Relaxed structures from a DFT study of B on Ge's site next to P on Ge's site in Ge (Fd-3m); at the measured lattice

They can include metastable forms, forms that only their symmetry keeps from distorting, and reference structures, such as a clean host or a free molecule. Many lattices were held, and may come from another functional. Learned potentials proposed many of the starting structures, and made any amorphous part.

A supercell with the defect (1 B, 214 Ge and 1 P atoms), relaxed in r2SCAN:
216
Lattice="-16.9712 0.0001 0 -0.0001 16.9732 0 0 0 -16.9735" pbc="T T T"
P -1.959 9.357 -16.43
Ge -16.462 11.825 -16.418
Ge -16.268 0.7 -16.271
Ge -10.619 0.695 -16.269
Ge -4.946 0.703 -16.267
Ge -13.448 3.548 -16.269
Ge -2.117 3.536 -16.271
Ge -7.762 3.553 -16.269
Ge -16.264 6.39 -16.293
Ge -10.611 6.369 -16.268
Ge -4.902 6.413 -16.257
Ge -13.45 9.192 -16.265
Ge -7.778 9.198 -16.271
Ge -10.614 12.019 -16.27
Ge -4.925 12.022 -16.293
Ge -13.486 14.802 -16.273
Ge -7.767 14.839 -16.269
Ge -2.123 14.837 -16.265
Ge -12.028 2.127 -14.857
Ge -6.36 2.123 -14.857
Ge -0.705 2.12 -14.857
Ge -14.864 4.969 -14.854
Ge -9.191 4.955 -14.857
Ge -3.529 4.952 -14.858
Ge -12.025 7.785 -14.858
Ge -6.363 7.786 -14.858
Ge -0.723 7.863 -14.935
Ge -14.898 10.631 -14.918
Ge -9.194 10.61 -14.857
Ge -3.453 10.593 -14.935
Ge -12.03 13.434 -14.859
Ge -6.346 13.423 -14.854
Ge -0.685 13.389 -14.918
Ge -14.853 16.258 -14.859
Ge -9.188 16.259 -14.857
Ge -3.53 16.263 -14.858
Ge -2.13 6.413 -13.485
Ge -16.265 9.221 -13.463
Ge -4.902 9.185 -13.485
Ge -13.468 12.018 -13.471
Ge -2.094 12.022 -13.463
Ge -16.269 14.819 -13.471
Ge -13.44 0.703 -13.443
Ge -7.779 0.706 -13.441
Ge -2.12 0.703 -13.441
Ge -16.267 3.539 -13.444
Ge -10.608 3.536 -13.441
Ge -4.949 3.537 -13.438
Ge -13.437 6.368 -13.441
Ge -7.777 6.366 -13.438
Ge -10.611 9.195 -13.441
Ge -7.776 12.02 -13.444
Ge -10.612 14.847 -13.443
Ge -4.947 14.85 -13.441
Ge -0.702 4.985 -12.057
Ge -6.33 10.613 -12.058
Ge -14.853 2.122 -12.027
Ge -9.193 2.122 -12.025
Ge -3.53 2.123 -12.027
Ge -12.023 4.953 -12.025
Ge -6.363 4.952 -12.024
Ge -14.864 7.781 -12.042
Ge -9.191 7.785 -12.027
Ge -3.53 7.785 -12.024
Ge -12.04 10.612 -12.045
Ge -0.703 10.613 -12.026
Ge -14.851 13.436 -12.034
Ge -9.192 13.435 -12.027
Ge -3.534 13.423 -12.042
Ge -0.704 16.247 -12.045
Ge -12.022 16.266 -12.026
Ge -6.362 16.265 -12.025
Ge -16.269 0.696 -10.618
Ge -10.609 0.705 -10.608
Ge -4.947 0.706 -10.608
Ge -13.439 3.535 -10.608
Ge -7.779 3.535 -10.608
Ge -2.119 3.553 -10.625
Ge -16.267 6.372 -10.611
Ge -10.608 6.368 -10.608
Ge -4.949 6.366 -10.609
Ge -13.448 9.196 -10.62
Ge -7.762 9.196 -10.625
Ge -2.117 9.198 -10.609
Ge -16.262 12.025 -10.609
Ge -10.618 12.018 -10.618
Ge -4.943 12.02 -10.611
Ge -13.44 14.847 -10.611
Ge -7.779 14.848 -10.608
Ge -2.119 14.839 -10.62
Ge -12.022 2.122 -9.194
Ge -6.362 2.122 -9.194
Ge -0.706 2.126 -9.199
Ge -14.853 4.955 -9.195
Ge -9.193 4.953 -9.194
Ge -3.53 4.955 -9.195
Ge -12.028 7.785 -9.199
Ge -6.36 7.785 -9.195
Ge -0.705 7.785 -9.192
Ge -14.852 10.609 -9.194
Ge -9.188 10.609 -9.199
Ge -3.53 10.61 -9.192
Ge -12.024 13.434 -9.193
Ge -6.36 13.434 -9.195
Ge -0.707 13.435 -9.194
Ge -14.853 16.263 -9.194
Ge -9.193 16.265 -9.194
Ge -3.53 16.259 -9.199
Ge -13.439 0.706 -7.778
Ge -7.779 0.705 -7.778
Ge -2.119 0.695 -7.768
Ge -16.269 3.545 -7.768
Ge -10.609 3.536 -7.778
Ge -4.947 3.536 -7.778
Ge -13.441 6.37 -7.775
Ge -7.779 6.368 -7.778
Ge -2.12 6.369 -7.775
Ge -16.268 9.198 -7.772
Ge -10.619 9.196 -7.768
Ge -4.946 9.195 -7.775
Ge -13.442 12.02 -7.772
Ge -7.769 12.018 -7.768
Ge -2.117 12.019 -7.772
Ge -16.267 14.845 -7.772
Ge -10.609 14.848 -7.778
Ge -4.945 14.847 -7.775
Ge -14.853 2.121 -6.362
Ge -9.193 2.122 -6.364
Ge -3.53 2.127 -6.358
Ge -12.022 4.953 -6.365
Ge -6.362 4.953 -6.364
Ge -14.853 7.787 -6.357
Ge -9.188 7.785 -6.358
Ge -3.53 7.785 -6.362
Ge -0.705 10.61 -6.351
Ge -14.857 13.43 -6.354
Ge -9.193 13.434 -6.362
Ge -3.529 13.434 -6.357
Ge -12.023 16.264 -6.363
Ge -6.361 16.266 -6.365
Ge -0.704 4.972 -6.346
Ge -12.048 10.605 -6.339
Ge -6.342 10.612 -6.346
Ge -0.711 16.24 -6.339
Ge -16.267 0.7 -4.944
Ge -10.609 0.706 -4.947
Ge -4.945 0.703 -4.946
Ge -13.44 3.538 -4.946
Ge -7.779 3.535 -4.947
Ge -2.119 3.548 -4.938
Ge -16.269 6.399 -4.918
Ge -10.612 6.37 -4.946
Ge -4.947 6.368 -4.949
Ge -13.486 9.201 -4.901
Ge -7.767 9.196 -4.938
Ge -2.123 9.192 -4.936
Ge -16.267 12.02 -4.928
Ge -10.615 12.02 -4.944
Ge -4.916 12.018 -4.918
Ge -13.439 14.848 -4.947
Ge -7.776 14.847 -4.946
Ge -2.115 14.802 -4.901
Ge -12.024 2.121 -3.533
Ge -6.36 2.122 -3.533
Ge -0.707 2.122 -3.534
Ge -14.851 4.962 -3.535
Ge -9.192 4.955 -3.533
Ge -3.534 4.969 -3.522
Ge -12.03 7.787 -3.534
Ge -6.346 7.782 -3.522
Ge -0.684 7.846 -3.488
Ge -14.931 10.594 -3.455
Ge -9.193 10.609 -3.534
Ge -3.469 10.631 -3.488
Ge -12.032 13.43 -3.529
Ge -6.353 13.436 -3.535
Ge -0.722 13.356 -3.455
Ge -14.857 16.255 -3.529
Ge -9.193 16.263 -3.532
Ge -3.529 16.258 -3.533
Ge -13.442 0.699 -2.119
Ge -7.769 0.696 -2.117
Ge -2.117 0.7 -2.118
Ge -16.262 3.537 -2.124
Ge -10.618 3.546 -2.117
Ge -4.943 3.539 -2.119
Ge -13.468 6.399 -2.117
Ge -7.776 6.372 -2.119
Ge -2.094 6.39 -2.121
Ge -10.614 9.198 -2.118
Ge -4.925 9.221 -2.121
Ge -13.459 12.02 -2.119
Ge -7.778 12.025 -2.124
Ge -16.267 14.829 -2.119
Ge -10.615 14.845 -2.119
Ge -4.916 14.819 -2.117
Ge -16.462 9.345 -1.924
Ge -1.97 11.825 -1.924
Ge -14.852 2.122 -0.708
Ge -9.188 2.127 -0.708
Ge -3.53 2.12 -0.709
Ge -12.04 4.972 -0.711
Ge -6.329 4.985 -0.712
Ge -0.703 4.954 -0.712
Ge -14.898 7.846 -0.73
Ge -9.194 7.785 -0.709
Ge -3.453 7.863 -0.692
Ge -12.035 10.61 -0.709
Ge -6.361 10.613 -0.712
Ge -14.931 13.356 -0.693
Ge -9.193 13.435 -0.708
Ge -3.469 13.389 -0.73
Ge -12.048 16.24 -0.704
Ge -6.342 16.247 -0.711
Ge -0.706 16.252 -0.709
B -0.771 10.544 -0.643
